Relaxed structures from a DFT study of these cases:
- HfCl4 adsorbed on a full inhibitor layer of acetic acid (bound by AcOH + OH* → C2H3O2* + H2O; 5.4 per nm²), less one molecule per cell, on amorphous Al2O3 with 7.2 OH per nm²
- the reaction O-H* + HfCl4 → O-HfCl3* + HCl at a full inhibitor layer of acetic acid (bound by AcOH + OH* → C2H3O2* + H2O; 5.4 per nm²), less one molecule per cell, on amorphous Al2O3 with 7.2 OH per nm²
- the reaction [C2H3O2]* + HfCl4 → Cl* + [C2H3O2]HfCl3* at a full inhibitor layer of acetic acid (bound by AcOH + OH* → C2H3O2* + H2O; 5.4 per nm²) on amorphous Al2O3 with 7.2 OH per nm²
- HfCl4 adsorbed on a full inhibitor layer of acetic acid (bound by AcOH + OH* → C2H3O2* + H2O; 5.4 per nm²) on amorphous Al2O3 with 7.2 OH per nm²

They can include metastable forms and reference structures, such as a clean host or a free molecule. Learned potentials proposed many of the starting structures, and made any amorphous part.

A slab (Al36C10Cl4H24HfO66), relaxed in r2SCAN+rVV10 with the first 52 atoms held:
141
Lattice="10.3634 0 0 -0.0736 10.699 0 0 0 30" pbc="T T F"
H 0.559 4.656 6
H 9.607 0.713 6.199
H 5.632 10.403 6.731
O 0.467 5.129 6.829
O 9.748 10.666 6.761
H 9.216 6.821 7.071
O 5.081 10.394 7.52
H 5.85 3.325 7.611
H 1.074 0.032 7.696
O 8.667 6.339 7.703
O 9.895 2.857 7.856
O 7.309 9.059 7.923
O 7.394 1.112 8.008
O 5.21 2.731 8.013
O 2.407 3.369 8.13
Al 9.449 4.684 8.081
Al 1.776 5.05 8.104
O 2.843 6.349 8.106
Al 8.641 10.293 8.097
O 1.708 0.529 8.281
Al 1.059 2.227 8.485
Al 5.694 1.061 8.626
O 7.882 4.029 8.639
O 9.609 8.793 8.656
Al 8.473 2.212 8.85
Al 5.698 9.097 8.78
Al 8.071 7.672 8.858
O 3.776 9.044 9.201
Al 3.864 3.176 9.336
O 0.419 4.942 9.326
O 9.387 0.712 9.424
Al 3.141 7.388 9.432
O 4.031 1.361 9.509
O 6.329 7.542 9.528
Al 2.936 10.63 9.5
O 5.972 10.427 9.972
Al 6.879 4.149 10.114
O 0.801 2.328 10.245
O 5.134 4.168 10.174
Al 10.305 8.272 10.16
O 1.593 7.613 10.329
O 9.011 7.104 10.36
O 7.605 2.534 10.503
O 2.728 4.054 10.619
Al 0.226 0.58 10.739
O 4.096 6.629 10.674
Al 0.954 4.024 10.781
O 1.936 10.629 10.955
O 7.274 5.504 11.122
Al 5.875 6.843 11.183
O 9.971 9.604 11.252
Al 4.009 4.947 11.604
Al 5.866 10.174 11.637
Al 8.894 5.906 11.674
O 10.035 4.517 11.911
Al 8.04 1.86 12.09
Al 1.995 7.3 12.103
O 6.381 8.508 12.117
O 9.72 1.278 12.235
O 2.435 5.64 12.541
O 6.851 0.646 12.577
O 5.276 5.933 12.617
O 4.41 10.619 12.551
O 0.322 7.47 12.735
Al 2.559 10.416 12.713
O 4.499 3.614 12.809
Al 10.064 9.119 12.922
O 2.881 8.555 13.028
O 7.704 3.202 13.186
O 2.334 1.436 13.391
O 8.584 5.917 13.42
O 0.863 10.235 13.54
Al 0.399 1.242 13.736
Al 3.557 2.561 13.845
Al 6.067 3.463 13.754
Al 9.469 4.3 13.783
Al 6.937 8.588 13.837
O 8.709 8.564 13.933
Al 5.51 0.372 14.043
O 0.149 2.908 14.26
Al 2.136 5.369 14.26
Al 5.121 6.13 14.324
Al 9.685 6.94 14.436
O 5.176 2.03 14.52
O 0.442 5.509 14.593
O 5.525 7.815 14.59
Al 3.689 8.33 14.663
O 3.446 6.438 14.824
O 6.795 10.123 14.776
O 2.729 3.774 14.884
O 6.092 4.796 14.958
O 4.104 10.123 14.963
O 9.516 0.914 15.229
O 0.45 8.051 15.427
H 2.034 3.426 15.492
O 8.679 4.024 15.501
Al 8.145 10.597 15.797
Al 9.685 2.619 15.899
O 8.448 6.665 15.883
H 3.832 10.397 15.86
Al 7.481 5.16 16.057
O 2.512 8.481 16.052
C 1.419 7.865 16.212
H 8.247 7.466 16.391
O 0.909 3.046 16.769
O 8.596 9.251 16.911
O 7.289 0.863 17.004
O 5.928 6.477 17.114
H 0.408 6.315 17.302
H 2.203 6.264 17.303
C 1.321 6.905 17.344
O 8.802 2.39 17.538
H 3.103 4.053 17.549
Cl 3.129 0.34 17.795
C 7.764 1.74 17.81
O 7.086 4.756 17.792
C 1.369 2.855 17.952
C 6.192 5.675 18.027
C 9.365 9.248 17.956
O -0.044 10.039 18.066
H 1.398 7.457 18.285
C 2.528 3.682 18.396
H 8.716 7.307 18.562
O 0.851 2.03 18.731
H 5.98 1.9 18.938
H 2.131 4.534 18.958
C 9.002 8.258 19.013
C 7.057 1.934 19.1
H 3.147 3.102 19.077
C 5.557 5.719 19.374
H 4.779 6.476 19.412
H 8.124 8.654 19.533
Hf 1.434 0.197 19.62
H 7.37 2.855 19.579
H 5.156 4.736 19.626
H 7.315 1.091 19.748
H 9.803 8.127 19.734
H 6.322 5.942 20.121
Cl 2.031 8.699 20.28
Cl 9.811 0.329 20.933
Cl 2.84 1.309 21.156

A slab (Al36C10H24O66), relaxed in r2SCAN+rVV10 with the first 52 atoms held:
136
Lattice="10.3634 0 0 -0.0736 10.699 0 0 0 27.5" pbc="T T F"
H 0.559 4.656 6
H 9.607 0.713 6.199
H 5.632 10.403 6.731
O 0.467 5.129 6.829
O 9.748 10.666 6.761
H 9.216 6.821 7.071
O 5.081 10.394 7.52
H 5.85 3.325 7.611
H 1.074 0.032 7.696
O 8.667 6.339 7.703
O 9.895 2.857 7.856
O 7.309 9.059 7.923
O 7.394 1.112 8.008
O 5.21 2.731 8.013
O 2.407 3.369 8.13
Al 9.449 4.684 8.081
Al 1.776 5.05 8.104
O 2.843 6.349 8.106
Al 8.641 10.293 8.097
O 1.708 0.529 8.281
Al 1.059 2.227 8.485
Al 5.694 1.061 8.626
O 7.882 4.029 8.639
O 9.609 8.793 8.656
Al 8.473 2.212 8.85
Al 5.698 9.097 8.78
Al 8.071 7.672 8.858
O 3.776 9.044 9.201
Al 3.864 3.176 9.336
O 0.419 4.942 9.326
O 9.387 0.712 9.424
Al 3.141 7.388 9.432
O 4.031 1.361 9.509
O 6.329 7.542 9.528
Al 2.936 10.63 9.5
O 5.972 10.427 9.972
Al 6.879 4.149 10.114
O 0.801 2.328 10.245
O 5.134 4.168 10.174
Al 10.305 8.272 10.16
O 1.593 7.613 10.329
O 9.011 7.104 10.36
O 7.605 2.534 10.503
O 2.728 4.054 10.619
Al 0.226 0.58 10.739
O 4.096 6.629 10.674
Al 0.954 4.024 10.781
O 1.936 10.629 10.955
O 7.274 5.504 11.122
Al 5.875 6.843 11.183
O 9.971 9.604 11.252
Al 4.009 4.947 11.604
Al 5.871 10.166 11.633
Al 8.894 5.908 11.678
O 10.034 4.518 11.905
Al 8.046 1.866 12.087
Al 1.997 7.295 12.109
O 6.396 8.51 12.127
O 9.717 1.265 12.233
O 4.413 10.611 12.545
O 6.842 0.662 12.56
O 2.447 5.642 12.558
O 5.271 5.945 12.624
O 0.322 7.465 12.734
Al 2.561 10.416 12.704
O 4.513 3.61 12.792
Al 10.063 9.113 12.921
O 2.881 8.557 13.036
O 7.711 3.205 13.185
O 2.345 1.427 13.39
O 8.593 5.914 13.426
O 0.87 10.225 13.537
Al 0.405 1.233 13.729
Al 6.072 3.472 13.749
Al 3.553 2.577 13.836
Al 9.467 4.289 13.782
Al 6.946 8.602 13.853
Al 5.529 0.4 14.006
O 8.723 8.559 13.957
O 0.151 2.899 14.218
Al 2.147 5.37 14.286
Al 5.125 6.139 14.332
Al 9.709 6.926 14.448
O 5.176 2.039 14.515
O 0.451 5.498 14.6
O 5.535 7.826 14.612
Al 3.684 8.33 14.666
O 3.447 6.467 14.842
O 6.798 10.159 14.76
O 2.747 3.781 14.871
O 6.115 4.809 14.945
O 4.12 10.139 14.955
O 9.554 0.895 15.244
O 0.556 8.018 15.409
O 8.709 3.995 15.513
H 2.099 3.439 15.56
Al 8.148 10.61 15.802
Al 9.784 2.619 15.895
O 8.514 6.633 15.913
H 3.929 10.383 15.866
Al 7.51 5.145 16.055
O 2.571 8.537 16.137
H 8.263 7.47 16.348
C 1.431 7.994 16.307
O 1.05 2.887 16.671
O 8.378 9.159 16.846
O 7.345 0.951 17.008
O 6.027 6.399 17.115
O 8.958 2.374 17.57
H 0.196 6.854 17.626
C 1.184 7.304 17.607
O 7.029 4.575 17.745
H 1.941 6.524 17.729
C 7.908 1.749 17.837
C 1.625 3.055 17.857
O 2.489 3.9 18.012
C 6.135 5.489 17.963
C 8.772 9.262 18.107
H 1.305 8.015 18.427
H 8.53 7.166 18.547
O 9.415 10.21 18.52
H 0.86 1.173 18.599
H 4.403 4.769 18.903
C 1.188 2.142 18.966
C 8.312 8.137 18.992
H 6.197 2.021 19.057
H 7.226 8.199 19.088
C 7.273 1.898 19.176
C 5.266 5.391 19.166
H 4.897 6.374 19.447
H 0.33 2.595 19.466
H 7.453 0.975 19.731
H 1.995 2.045 19.689
H 7.696 2.743 19.709
H 5.796 4.917 19.99
H 8.778 8.216 19.97

A slab (Al36C10H24O66), relaxed in r2SCAN+rVV10 with the first 52 atoms held:
136
Lattice="10.3634 0 0 -0.0736 10.699 0 0 0 27.5" pbc="T T F"
H 0.559 4.656 6
H 9.607 0.713 6.199
H 5.632 10.403 6.731
O 0.467 5.129 6.829
O 9.748 10.666 6.761
H 9.216 6.821 7.071
O 5.081 10.394 7.52
H 5.85 3.325 7.611
H 1.074 0.032 7.696
O 8.667 6.339 7.703
O 9.895 2.857 7.856
O 7.309 9.059 7.923
O 7.394 1.112 8.008
O 5.21 2.731 8.013
O 2.407 3.369 8.13
Al 9.449 4.684 8.081
Al 1.776 5.05 8.104
O 2.843 6.349 8.106
Al 8.641 10.293 8.097
O 1.708 0.529 8.281
Al 1.059 2.227 8.485
Al 5.694 1.061 8.626
O 7.882 4.029 8.639
O 9.609 8.793 8.656
Al 8.473 2.212 8.85
Al 5.698 9.097 8.78
Al 8.071 7.672 8.858
O 3.776 9.044 9.201
Al 3.864 3.176 9.336
O 0.419 4.942 9.326
O 9.387 0.712 9.424
Al 3.141 7.388 9.432
O 4.031 1.361 9.509
O 6.329 7.542 9.528
Al 2.936 10.63 9.5
O 5.972 10.427 9.972
Al 6.879 4.149 10.114
O 0.801 2.328 10.245
O 5.134 4.168 10.174
Al 10.305 8.272 10.16
O 1.593 7.613 10.329
O 9.011 7.104 10.36
O 7.605 2.534 10.503
O 2.728 4.054 10.619
Al 0.226 0.58 10.739
O 4.096 6.629 10.674
Al 0.954 4.024 10.781
O 1.936 10.629 10.955
O 7.274 5.504 11.122
Al 5.875 6.843 11.183
O 9.971 9.604 11.252
Al 4.009 4.947 11.604
Al 5.884 10.178 11.633
Al 8.895 5.905 11.684
O 10.038 4.502 11.928
Al 8.068 1.853 12.096
Al 1.976 7.303 12.098
O 6.389 8.505 12.11
O 9.752 1.267 12.285
O 2.43 5.66 12.538
O 4.409 10.602 12.515
O 6.842 0.674 12.561
O 5.267 5.947 12.629
O 0.292 7.461 12.729
Al 2.561 10.396 12.675
O 4.533 3.606 12.763
Al 10.041 9.12 12.923
O 2.87 8.54 13.026
O 2.328 1.432 13.227
O 7.731 3.194 13.209
O 8.571 5.891 13.434
O 0.882 10.179 13.571
Al 3.518 2.569 13.746
Al 6.067 3.45 13.734
Al 0.464 1.176 13.829
Al 9.467 4.273 13.793
Al 6.907 8.59 13.833
O 8.686 8.558 13.942
Al 5.436 0.378 14.019
O 0.205 2.877 14.338
Al 2.119 5.406 14.26
Al 5.105 6.139 14.338
Al 9.67 6.934 14.439
O 5.119 2.039 14.499
H 1.544 3.328 14.645
O 0.416 5.498 14.592
O 5.487 7.833 14.595
O 2.522 3.718 14.679
Al 3.649 8.33 14.677
O 6.703 10.128 14.733
O 6.096 4.794 14.94
O 3.428 6.438 14.856
O 4.023 10.141 14.958
O 9.389 0.89 15.228
O 8.71 3.977 15.525
O 0.469 7.992 15.455
H 3.343 10.613 15.475
O 1.876 1.024 15.819
Al 8 10.608 15.806
O 8.403 6.658 15.883
Al 9.656 2.537 15.965
Al 7.509 5.119 16.005
O 2.513 8.509 16.122
H 8.193 7.488 16.355
C 1.322 8.161 16.36
C 1.818 1.833 16.768
O 8.242 9.177 16.877
O 7.11 0.943 16.951
O 0.806 2.588 16.99
H 3.858 2.288 17.118
O 5.541 6.472 17.153
O 8.687 2.376 17.574
C 2.99 1.964 17.699
O 6.93 4.829 17.685
C 7.621 1.765 17.791
C 0.944 7.987 17.796
H 0.117 7.288 17.888
C 5.918 5.617 17.951
H 3.231 0.985 18.117
H 0.63 8.958 18.189
C 8.406 9.301 18.189
H 1.807 7.65 18.367
H 2.784 2.674 18.495
H 8.223 7.196 18.604
O 8.93 10.273 18.699
H 5.826 1.948 18.918
H 6.774 8.144 18.874
C 7.861 8.152 18.987
C 6.902 1.968 19.081
C 5.272 5.409 19.289
H 4.916 4.381 19.366
H 4.446 6.101 19.425
H 7.215 2.898 19.545
H 7.165 1.128 19.727
H 8.13 8.262 20.034
H 6.015 5.549 20.077
